Relaxed surfaces of HfRu4Ta4Mg5Na2 (P4mm)

Miller indices refer to the conventional cell with roughly a = 3.2 Å, c = 30.9 Å. A slab's termination, or an adsorbate's site, needn't be the most stable one. Unless it was free, the lattice is the bulk crystal's, which may come from another functional.

A (001) slab (1 Hf, 5 Mg, 2 Na, 4 Ru and 4 Ta atoms), relaxed in r2SCAN with the first 12 atoms held:
16
Lattice="3.188 0 0 0 3.188 0 0 0 42.8624" pbc="T T F"
Mg 1.594 1.594 12.302
Ru 0 0 13.962
Ta 1.594 1.594 15.363
Ta 0 0 17.149
Ru 1.594 1.594 18.721
Hf 0 0 20.359
Ru 1.594 1.594 21.996
Ta 0 0 23.568
Ta 1.594 1.594 25.358
Ru 0 0 26.762
Mg 1.594 1.594 28.411
Mg 0 0 30.54
Na 1.594 1.594 7.504
Mg 0 0 10.132
Mg 1.594 1.594 32.751
Na 0 0 35.357

A (110) slab (5 Hf, 25 Mg, 10 Na, 20 Ru and 20 Ta atoms), relaxed in r2SCAN:
80
Lattice="4.5085 0 0 0 30.9328 0 0 0 24.017" pbc="T T F"
Na 2.254 14.442 6.562
Na 0 18.59 6.582
Hf 2.254 0.022 7.276
Mg 0 7.86 7.302
Mg 0 23.137 7.329
Mg 2.254 9.924 7.359
Mg 0 12.087 7.429
Mg 2.254 21.105 7.351
Ru 0 1.736 7.644
Ta 2.254 3.11 7.565
Ta 0 4.902 7.577
Ru 2.254 6.178 7.599
Ru 2.254 24.795 7.618
Ta 0 26.077 7.574
Ta 2.254 27.867 7.572
Ru 0 29.243 7.644
Na 0 14.958 9.278
Na 2.254 18.163 9.281
Mg 0 20.851 9.623
Hf 0 0.025 9.674
Ru 2.254 1.622 9.746
Ru 0 6.343 9.747
Mg 2.254 7.967 9.724
Mg 0 9.991 9.675
Mg 2.254 12.186 9.664
Ru 2.254 29.361 9.744
Ta 0 3.168 9.782
Ta 2.254 4.939 9.767
Mg 2.254 22.989 9.756
Ru 0 24.642 9.762
Ta 2.254 26.041 9.77
Ta 0 27.811 9.782
Hf 2.254 0.023 12.008
Ru 0 1.629 12.008
Ta 2.254 3.166 12.008
Ta 0 4.963 12.008
Ru 2.254 6.374 12.008
Mg 0 8 12.008
Mg 2.254 10.067 12.008
Mg 0 12.237 12.008
Na 2.254 14.917 12.008
Na 0 18.094 12.008
Mg 2.254 20.747 12.008
Mg 0 22.936 12.008
Ru 2.254 24.604 12.008
Ta 0 26.014 12.008
Ta 2.254 27.814 12.008
Ru 0 29.353 12.008
Ta 0 3.168 14.235
Ta 2.254 4.939 14.25
Ta 2.254 26.041 14.247
Ta 0 27.811 14.235
Hf 0 0.025 14.343
Ru 2.254 1.622 14.271
Ru 0 6.343 14.27
Mg 2.254 7.967 14.293
Mg 0 9.991 14.342
Mg 2.254 22.989 14.261
Ru 0 24.642 14.255
Ru 2.254 29.361 14.273
Mg 2.254 12.186 14.353
Mg 0 20.851 14.394
Na 0 14.958 14.739
Na 2.254 18.163 14.736
Ru 0 1.736 16.373
Ta 0 4.902 16.44
Ru 2.254 6.178 16.418
Ru 2.254 24.795 16.399
Ta 0 26.077 16.443
Ta 2.254 27.867 16.445
Ru 0 29.243 16.373
Ta 2.254 3.11 16.452
Mg 0 12.087 16.588
Hf 2.254 0.022 16.74
Mg 0 7.86 16.715
Mg 2.254 9.924 16.658
Mg 2.254 21.105 16.666
Mg 0 23.137 16.688
Na 0 18.59 17.435
Na 2.254 14.442 17.455

A (112) slab (5 Hf, 25 Mg, 10 Na, 20 Ru and 20 Ta atoms), relaxed in r2SCAN with the first 34 atoms held:
80
Lattice="4.5085 0 0 0 31.2596 0 0 0 27.9412" pbc="T T F"
Hf 0 29.962 11.585
Ru 2.254 0.322 11.821
Ta 0 1.878 12.048
Na 0 16.912 11.961
Ta 2.254 3.649 12.306
Mg 2.254 19.526 12.342
Ru 0 5.038 12.509
Mg 2.254 6.67 12.747
Mg 0 21.664 12.654
Ru 2.254 23.307 12.893
Mg 0 8.777 13.054
Ta 0 24.693 13.095
Mg 2.254 10.952 13.371
Ta 2.254 26.461 13.353
Ru 0 28.017 13.58
Na 0 13.549 13.749
Hf 2.254 29.637 13.816
Ru 0 -0.003 14.052
Na 2.254 16.587 14.192
Ta 2.254 1.553 14.279
Ta 0 3.324 14.537
Mg 0 19.201 14.573
Ru 2.254 4.713 14.739
Mg 2.254 21.339 14.885
Mg 0 6.345 14.977
Ru 0 22.982 15.124
Mg 2.254 8.452 15.284
Ta 2.254 24.368 15.326
Mg 0 10.627 15.601
Ta 0 26.135 15.584
Ru 2.254 27.691 15.81
Na 2.254 13.224 15.98
Hf 0 29.312 16.047
Ru 2.254 30.931 16.283
Na 0 18.793 6.441
Mg 2.254 20.73 7.757
Mg 0 22.646 7.991
Ru 2.254 24.18 8.568
Ta 0 25.467 8.724
Ta 2.254 27.239 9
Na 2.254 17.601 9.223
Hf 2.254 30.34 9.189
Ru 0 28.589 9.293
Ru 0 0.719 9.774
Ta 2.254 2.105 9.879
Mg 0 20.066 9.969
Ta 0 3.926 10.146
Ru 2.254 5.19 10.359
Mg 0 6.926 10.389
Mg 2.254 22.078 10.433
Ru 0 23.701 10.668
Mg 2.254 9.028 10.771
Na 2.254 13.755 10.864
Ta 2.254 25.08 10.883
Mg 0 11.185 11.184
Ta 0 26.829 11.168
Ru 2.254 28.373 11.374
Ta 0 1.199 16.47
Ta 2.254 2.954 16.751
Mg 2.254 19.045 16.858
Ru 0 4.343 16.969
Na 0 16.381 17.057
Mg 2.254 5.955 17.214
Mg 0 21.117 17.251
Ru 2.254 22.834 17.27
Ta 0 24.097 17.496
Mg 0 7.958 17.55
Ta 2.254 25.916 17.751
Mg 2.254 10.082 17.93
Ru 0 27.303 17.858
Ru 0 30.7 18.345
Hf 2.254 28.949 18.442
Ta 2.254 0.793 18.649
Na 0 12.596 18.727
Ta 0 2.588 18.903
Ru 2.254 3.863 19.071
Mg 0 5.472 19.602
Mg 2.254 7.466 19.862
Mg 0 9.544 20.115
Na 2.254 11.267 21.557

A (111) slab (5 Hf, 25 Mg, 10 Na, 20 Ru and 20 Ta atoms), relaxed in r2SCAN with the first 29 atoms held:
80
Lattice="4.5085 0 0 2.2542 31.0148 0 0 0 26.0182" pbc="T T F"
Ta 4.508 4.497 11.046
Ru 2.254 5.897 11.148
Mg 4.508 7.542 11.268
Mg 2.254 9.665 11.423
Mg 4.508 11.857 11.583
Na 2.254 14.475 11.773
Na 4.508 17.537 11.997
Mg 2.254 20.172 12.189
Mg 4.508 22.326 12.346
Ru 2.254 23.983 12.466
Ta 4.508 25.38 12.568
Ta 2.254 27.161 12.698
Ru 4.508 28.729 12.812
Hf 2.254 30.362 12.931
Ru 2.254 0.98 13.05
Ta 4.508 2.548 13.164
Ta 2.254 4.333 13.295
Ru 4.508 5.733 13.397
Mg 2.254 7.378 13.516
Mg 4.508 9.501 13.671
Mg 2.254 11.694 13.831
Na 4.508 14.311 14.022
Na 2.254 17.374 14.245
Mg 4.508 20.008 14.437
Mg 2.254 22.162 14.594
Ru 4.508 23.819 14.715
Ta 2.254 25.216 14.816
Ta 4.508 26.997 14.946
Ru 2.254 28.565 15.06
Na 4.508 18.705 6.573
Mg 2.254 20.959 7.549
Mg 4.508 22.935 7.659
Ru 2.254 24.546 8.092
Ta 4.508 25.831 8.156
Hf 2.254 30.735 8.237
Ta 2.254 27.624 8.293
Ru 4.508 28.988 8.476
Ru 2.254 1.41 8.723
Ta 4.508 2.788 8.742
Ta 2.254 4.608 8.881
Mg 2.254 7.625 8.902
Na 4.508 14.5 8.869
Ru 4.508 5.885 8.992
Mg 4.508 9.762 9.137
Na 2.254 17.846 9.281
Mg 2.254 11.946 9.39
Mg 4.508 20.481 9.798
Mg 2.254 22.574 10.095
Ru 4.508 24.214 10.219
Ta 2.254 25.608 10.335
Ta 4.508 27.38 10.491
Ru 2.254 28.933 10.573
Hf 4.508 30.553 10.621
Ru 4.508 1.139 10.807
Ta 2.254 2.698 10.948
Hf 4.508 30.172 15.243
Ru 4.508 0.781 15.288
Ta 2.254 2.336 15.372
Ta 4.508 4.114 15.528
Ru 2.254 5.517 15.647
Mg 4.508 7.146 15.783
Mg 2.254 9.192 15.966
Mg 4.508 11.372 16.17
Na 2.254 14.056 16.746
Mg 2.254 20.012 16.724
Ru 2.254 23.825 16.864
Mg 4.508 22.105 16.963
Ta 4.508 25.098 17.001
Na 4.508 17.372 17.126
Ta 2.254 26.922 17.126
Ru 4.508 28.306 17.151
Ru 2.254 0.731 17.386
Ta 4.508 2.096 17.572
Hf 2.254 29.998 17.624
Ta 2.254 3.901 17.698
Ru 4.508 5.179 17.777
Mg 2.254 6.85 18.171
Mg 4.508 8.908 18.281
Mg 2.254 11.03 18.378
Na 4.508 13.103 19.478

A (113) slab (5 Hf, 25 Mg, 10 Na, 20 Ru and 20 Ta atoms), relaxed in r2SCAN with the first 38 atoms held:
80
Lattice="4.5085 0 0 2.2542 31.6634 0 0 0 28.635" pbc="T T F"
Mg 2.254 8.504 11.857
Mg 4.508 19.277 11.904
Hf 2.254 29.74 11.884
Ru 4.508 31.339 12.234
Mg 4.508 10.652 12.326
Mg 2.254 21.388 12.366
Ta 4.508 1.212 12.57
Ru 4.508 23.01 12.72
Na 2.254 13.216 12.887
Ta 2.254 2.96 12.952
Ta 2.254 24.378 13.02
Ru 4.508 4.332 13.252
Ta 4.508 26.123 13.401
Na 4.508 16.215 13.542
Mg 2.254 5.943 13.604
Ru 2.254 27.659 13.737
Mg 4.508 8.023 14.059
Mg 2.254 18.796 14.107
Hf 4.508 29.259 14.087
Ru 2.254 30.858 14.436
Mg 2.254 10.17 14.528
Mg 4.508 20.906 14.568
Ta 2.254 0.731 14.772
Ru 2.254 22.528 14.923
Na 4.508 12.734 15.089
Ta 4.508 2.479 15.154
Ta 4.508 23.897 15.222
Ru 2.254 3.85 15.454
Ta 2.254 25.642 15.603
Na 2.254 15.734 15.745
Mg 4.508 5.461 15.806
Ru 4.508 27.178 15.939
Mg 2.254 7.541 16.261
Mg 4.508 18.314 16.309
Hf 2.254 28.777 16.289
Ru 4.508 30.377 16.639
Mg 4.508 9.689 16.731
Mg 2.254 20.425 16.77
Mg 4.508 20.929 7.373
Mg 2.254 22.756 7.743
Na 4.508 17.709 8.483
Ru 4.508 24.206 8.46
Ta 2.254 25.477 8.709
Ta 4.508 27.209 9.114
Mg 2.254 20.048 9.493
Ru 2.254 28.534 9.503
Hf 4.508 30.29 9.524
Ru 4.508 0.216 10.221
Na 4.508 13.74 10.221
Mg 4.508 21.972 10.187
Ta 2.254 1.593 10.424
Ru 2.254 23.554 10.511
Ta 4.508 3.39 10.813
Ta 4.508 24.921 10.84
Na 2.254 16.811 11.027
Ru 2.254 4.628 11.121
Ta 2.254 26.644 11.25
Mg 4.508 6.376 11.287
Ru 4.508 28.172 11.564
Ta 4.508 0.22 16.932
Ru 4.508 22.211 17.04
Ta 2.254 1.948 17.338
Ta 2.254 23.449 17.353
Na 2.254 12.144 17.59
Ru 4.508 3.319 17.659
Ta 4.508 25.262 17.748
Mg 2.254 4.892 18.016
Ru 2.254 26.639 17.951
Na 4.508 15.206 18.449
Mg 4.508 6.814 18.481
Hf 4.508 28.24 18.654
Ru 2.254 29.994 18.677
Mg 2.254 8.877 19.111
Ta 4.508 31.321 19.078
Ta 4.508 1.425 19.459
Ru 2.254 2.689 19.721
Na 4.508 11.279 20.141
Mg 4.508 4.207 20.402
Mg 2.254 6.061 20.805
Mg 4.508 8.066 21.186

A (112) slab (5 Hf, 25 Mg, 10 Na, 20 Ru and 20 Ta atoms), relaxed in r2SCAN with the first 34 atoms held:
80
Lattice="4.5085 0 0 0 31.2596 0 0 0 27.5627" pbc="T T F"
Na 2.254 13.874 11.519
Hf 0 29.962 11.585
Ru 2.254 0.322 11.821
Ta 0 1.878 12.048
Na 0 16.912 11.961
Ta 2.254 3.649 12.306
Mg 2.254 19.526 12.342
Ru 0 5.038 12.509
Mg 2.254 6.67 12.747
Mg 0 21.664 12.654
Ru 2.254 23.307 12.893
Mg 0 8.777 13.054
Ta 0 24.693 13.095
Mg 2.254 10.952 13.371
Ta 2.254 26.461 13.353
Ru 0 28.017 13.58
Na 0 13.549 13.749
Hf 2.254 29.637 13.816
Ru 0 -0.003 14.052
Na 2.254 16.587 14.192
Ta 2.254 1.553 14.279
Ta 0 3.324 14.537
Mg 0 19.201 14.573
Ru 2.254 4.713 14.739
Mg 2.254 21.339 14.885
Mg 0 6.345 14.977
Ru 0 22.982 15.124
Mg 2.254 8.452 15.284
Ta 2.254 24.368 15.326
Mg 0 10.627 15.601
Ta 0 26.135 15.584
Ru 2.254 27.691 15.81
Na 2.254 13.224 15.98
Hf 0 29.312 16.047
Na 0 18.457 6.666
Mg 2.254 20.669 7.756
Mg 0 22.615 8.004
Ru 2.254 24.174 8.569
Ta 0 25.457 8.723
Na 0 14.332 8.839
Ta 2.254 27.234 8.999
Hf 2.254 30.336 9.191
Na 2.254 17.493 9.296
Ru 0 28.585 9.294
Ru 0 0.716 9.775
Ta 2.254 2.103 9.879
Mg 0 20.043 9.975
Ta 0 3.923 10.141
Ru 2.254 5.183 10.359
Mg 0 6.925 10.393
Mg 2.254 22.071 10.43
Ru 0 23.692 10.666
Mg 2.254 9.058 10.777
Ta 2.254 25.075 10.883
Mg 0 11.265 11.11
Ta 0 26.826 11.167
Ru 2.254 28.372 11.373
Ru 2.254 30.907 16.259
Ta 0 1.192 16.464
Ta 2.254 2.947 16.75
Mg 2.254 19.048 16.854
Ru 0 4.337 16.973
Na 0 16.382 17.057
Mg 2.254 5.934 17.222
Mg 0 21.114 17.251
Ru 2.254 22.832 17.268
Mg 0 7.903 17.541
Ta 0 24.095 17.496
Ta 2.254 25.913 17.751
Ru 0 27.3 17.856
Mg 2.254 10.041 17.976
Ru 0 30.693 18.337
Hf 2.254 28.942 18.442
Ta 2.254 0.784 18.637
Na 0 12.555 18.684
Ta 0 2.574 18.901
Ru 2.254 3.851 19.074
Mg 0 5.435 19.632
Mg 2.254 7.372 19.883
Mg 0 9.44 20.09

A (104) slab (4 Hf, 20 Mg, 8 Na, 16 Ru and 16 Ta atoms), relaxed in r2SCAN with the first 23 atoms held:
64
Lattice="3.188 0 0 0 33.4582 0 0 0 26.5128" pbc="T T F"
Na 0 11.444 11.218
Hf 0 28.601 11.394
Mg 1.594 8.41 11.691
Ta 1.594 0.371 11.826
Ru 0 21.472 11.904
Ru 1.594 26.479 12.244
Mg 0 5.77 12.327
Ta 0 31.568 12.617
Mg 1.594 19.329 12.744
Mg 1.594 3.194 12.989
Ta 0 24.418 13.118
Mg 0 16.724 13.395
Ru 1.594 29.506 13.492
Ru 0 1.062 13.834
Na 1.594 13.675 13.862
Ta 1.594 22.159 13.911
Na 0 10.229 14.165
Hf 0 27.386 14.341
Mg 1.594 7.195 14.638
Ta 1.594 32.615 14.773
Ru 0 20.257 14.851
Ru 1.594 25.264 15.191
Mg 0 4.555 15.274
Mg 0 20.972 7.051
Na 1.594 17.843 7.469
Ru 1.594 31.759 7.921
Na 0 12.675 8.059
Ru 0 3.273 8.206
Ta 1.594 24.584 8.17
Hf 0 29.716 8.35
Mg 1.594 9.582 8.753
Ta 1.594 1.575 8.867
Ru 0 22.846 8.958
Mg 0 6.901 9.201
Ru 1.594 27.774 9.424
Ta 0 32.699 9.681
Mg 1.594 20.615 9.752
Mg 1.594 4.385 10.083
Ta 0 25.73 10.13
Mg 0 18.089 10.462
Na 1.594 15.076 10.581
Ru 1.594 30.714 10.594
Ru 0 2.248 10.915
Ta 1.594 23.422 10.989
Ta 0 30.316 15.526
Mg 1.594 18.165 15.851
Mg 1.594 1.973 15.961
Ta 0 23.257 16.037
Ru 1.594 28.242 16.428
Mg 0 15.546 16.576
Ta 1.594 21.019 16.763
Ru 0 33.2 16.799
Na 1.594 12.433 17.101
Na 0 8.847 17.355
Hf 0 26.086 17.491
Mg 1.594 5.848 17.617
Ta 1.594 31.248 17.675
Ru 0 19.48 18.003
Ru 1.594 23.904 17.997
Ta 0 29.088 18.343
Mg 0 3.34 18.407
Mg 1.594 0.742 18.777
Ta 0 21.96 18.828
Mg 1.594 17.487 18.884

A (103) slab (4 Hf, 20 Mg, 8 Na, 16 Ru and 16 Ta atoms), relaxed in r2SCAN with the first 23 atoms held:
64
Lattice="3.188 0 0 0 32.3776 0 0 0 26.4598" pbc="T T F"
Ru 0 22.502 10.932
Na 0 12.453 11.162
Ru 0 3.295 11.667
Ru 1.594 30.648 11.782
Mg 1.594 9.475 11.909
Ta 0 25.547 11.873
Mg 1.594 20.445 11.964
Ta 1.594 1.482 12.775
Mg 0 6.904 12.783
Mg 0 17.91 12.849
Hf 0 28.614 12.821
Ta 1.594 23.37 12.868
Na 1.594 14.916 13.591
Mg 1.594 4.399 13.677
Ta 0 31.68 13.769
Ru 1.594 26.578 13.86
Ru 0 21.561 13.977
Na 0 11.512 14.207
Ru 0 2.353 14.712
Ru 1.594 29.707 14.828
Ta 0 24.605 14.919
Mg 1.594 8.533 14.955
Mg 1.594 19.503 15.01
Na 1.594 17.459 7.265
Mg 1.594 5.711 7.415
Ta 0 1.268 7.845
Na 0 13.595 7.885
Ru 0 23.993 7.975
Ru 1.594 28.268 8.005
Ru 0 3.794 8.463
Mg 1.594 21.682 8.692
Mg 1.594 10.481 8.85
Ta 0 26.458 8.794
Ru 1.594 31.805 8.805
Mg 0 7.863 9.509
Hf 0 29.581 9.585
Mg 0 19.208 9.705
Ta 1.594 2.357 9.833
Ta 1.594 24.372 9.879
Na 1.594 16.092 10.343
Mg 1.594 5.289 10.476
Ta 0 0.19 10.736
Ru 1.594 27.498 10.838
Ta 1.594 0.502 15.8
Mg 0 16.881 15.869
Ta 1.594 22.454 15.899
Hf 0 27.671 15.866
Mg 0 5.992 15.975
Mg 1.594 3.436 16.736
Na 1.594 13.685 16.91
Ru 1.594 25.66 16.926
Ta 0 30.658 16.856
Ru 0 20.678 17.109
Ru 0 1.25 17.773
Ru 1.594 28.649 17.809
Na 0 9.009 17.891
Mg 1.594 18.554 18.022
Ta 0 23.727 17.979
Ta 1.594 31.968 18.708
Mg 1.594 6.059 18.78
Mg 0 15.948 18.842
Ta 1.594 21.613 18.817
Hf 0 26.866 18.87
Mg 0 3.399 19.396

A (105) slab (4 Hf, 20 Mg, 8 Na, 16 Ru and 16 Ta atoms), relaxed in r2SCAN with the first 25 atoms held:
64
Lattice="3.188 0 0 0 34.7982 0 0 0 26.5306" pbc="T T F"
Ta 1.594 32.673 11.303
Mg 0 15.496 11.418
Na 0 8.959 11.635
Na 1.594 12.418 11.624
Mg 1.594 5.895 11.85
Ta 0 23.186 11.794
Ta 0 30.352 11.9
Mg 0 3.211 12.26
Ta 1.594 20.868 12.392
Ru 1.594 28.224 12.597
Mg 1.594 0.588 12.701
Ru 0 18.893 13.168
Hf 0 26.039 13.264
Ru 0 33.191 13.363
Mg 1.594 16.686 13.824
Ru 1.594 23.853 13.931
Ta 1.594 31.213 14.137
Mg 0 14.036 14.251
Na 0 7.498 14.469
Na 1.594 10.958 14.458
Ta 0 21.725 14.627
Mg 1.594 4.435 14.683
Ta 0 28.892 14.734
Mg 0 1.751 15.094
Ta 1.594 19.408 15.226
Hf 0 28.803 7.642
Ru 0 22.404 7.665
Mg 1.594 19.981 8
Ru 1.594 26.865 8.409
Na 1.594 14.277 8.535
Mg 0 17.346 8.502
Na 0 10.609 8.569
Ta 1.594 33.998 8.583
Ta 0 24.69 8.826
Mg 1.594 7.445 9.027
Ta 0 31.759 9.05
Mg 0 4.773 9.36
Ta 1.594 22.437 9.61
Mg 1.594 2.082 9.802
Ru 1.594 29.671 9.761
Ru 0 20.371 10.309
Hf 0 27.45 10.44
Ru 0 34.64 10.417
Mg 1.594 18.175 10.985
Ru 1.594 25.261 11.102
Ru 1.594 26.806 15.412
Mg 1.594 33.936 15.55
Ru 0 17.467 16.135
Ru 0 31.76 16.198
Hf 0 24.549 16.251
Ru 1.594 22.275 16.618
Mg 1.594 15.218 16.706
Ta 1.594 29.724 16.899
Mg 0 12.504 17.053
Ta 0 20.368 17.443
Na 0 5.699 17.532
Na 1.594 9.361 17.495
Mg 1.594 2.639 17.601
Ta 0 27.474 17.608
Mg 0 0.012 18.049
Ta 1.594 18.133 17.954
Ru 1.594 25.564 18.06
Mg 1.594 32.176 18.503
Ru 0 29.771 18.836

A (207) slab (7 Hf, 35 Mg, 14 Na, 28 Ru and 28 Ta atoms), relaxed in r2SCAN with the first 41 atoms held:
112
Lattice="3.188 0 0 0 65.7674 0 0 0 25.3407" pbc="T T F"
Ta 0 32.119 10.759
Mg 1.594 8.943 10.872
Mg 1.594 37.215 10.903
Ta 1.594 56.203 10.974
Hf 0 61.443 11.17
Na 1.594 47.725 11.305
Ta 1.594 0.919 11.367
Mg 1.594 19.898 11.435
Mg 0 6.334 11.626
Ta 0 24.999 11.58
Ru 1.594 30.099 11.725
Ru 0 35.123 11.843
Na 0 44.296 11.763
Ru 0 54.344 11.998
Ru 1.594 59.362 12.114
Mg 0 17.326 12.201
Ta 0 64.462 12.259
Mg 1.594 3.791 12.403
Mg 1.594 41.286 12.371
Ta 1.594 22.778 12.474
Hf 0 28.019 12.669
Na 1.594 14.3 12.804
Ta 1.594 33.262 12.866
Mg 1.594 52.241 12.934
Mg 0 38.677 13.125
Ta 0 57.342 13.08
Ru 1.594 62.442 13.225
Ru 0 1.699 13.342
Na 0 10.871 13.262
Ru 0 20.92 13.498
Ru 1.594 25.937 13.613
Mg 0 49.669 13.701
Ta 0 31.038 13.758
Mg 1.594 7.861 13.871
Mg 1.594 36.133 13.902
Ta 1.594 55.121 13.973
Hf 0 60.361 14.169
Na 1.594 46.643 14.304
Mg 1.594 18.817 14.434
Ta 1.594 65.604 14.365
Ta 0 23.917 14.579
Mg 0 53.541 7.203
Ru 0 23.638 7.621
Ru 1.594 27.907 7.848
Mg 1.594 37.787 7.772
Na 1.594 50.406 7.751
Mg 1.594 10.046 7.913
Ta 0 33.335 7.935
Ta 1.594 57.288 8.135
Mg 1.594 21.296 8.214
Hf 0 62.385 8.207
Ta 1.594 1.869 8.489
Mg 0 7.459 8.551
Ta 0 26.073 8.553
Na 0 45.524 8.569
Ru 0 35.852 8.739
Ru 1.594 31.45 8.8
Ru 0 55.562 8.972
Mg 0 18.788 9.085
Ru 1.594 60.553 9.19
Ta 0 65.488 9.243
Mg 1.594 4.877 9.342
Mg 1.594 42.404 9.368
Na 1.594 15.784 9.543
Ta 1.594 23.901 9.541
Hf 0 29.162 9.495
Mg 0 39.776 9.926
Mg 1.594 53.334 9.899
Na 0 12.148 10.035
Ta 1.594 34.318 9.97
Ta 0 58.495 10.045
Ru 0 2.747 10.237
Ru 1.594 63.51 10.2
Ru 0 21.965 10.49
Ru 1.594 26.992 10.63
Mg 0 50.786 10.735
Ru 1.594 29.049 14.71
Mg 0 5.295 14.766
Ru 0 34.071 14.833
Na 0 43.041 14.93
Ru 0 53.285 15.099
Ru 1.594 58.296 15.14
Ta 0 63.309 15.29
Mg 1.594 2.71 15.422
Mg 0 16.26 15.427
Ta 1.594 21.72 15.367
Mg 1.594 39.946 15.435
Hf 0 26.879 15.846
Ta 1.594 32.145 15.795
Na 1.594 13.157 16.031
Mg 1.594 51.137 15.984
Ta 0 56.316 16.098
Ru 1.594 61.254 16.151
Mg 0 37.373 16.283
Ru 0 0.47 16.367
Ru 1.594 24.588 16.537
Ru 0 20.183 16.597
Mg 0 48.488 16.658
Na 0 8.289 16.811
Ta 0 29.98 16.785
Ta 1.594 54.161 16.847
Mg 1.594 34.805 17.063
Hf 0 59.421 17.132
Ta 1.594 64.51 17.206
Ta 0 22.699 17.402
Ru 1.594 28.143 17.488
Na 1.594 45.362 17.542
Mg 1.594 5.268 17.566
Mg 1.594 18.252 17.576
Ru 0 32.435 17.704
Na 0 41.642 17.959
Mg 0 2.575 18.059
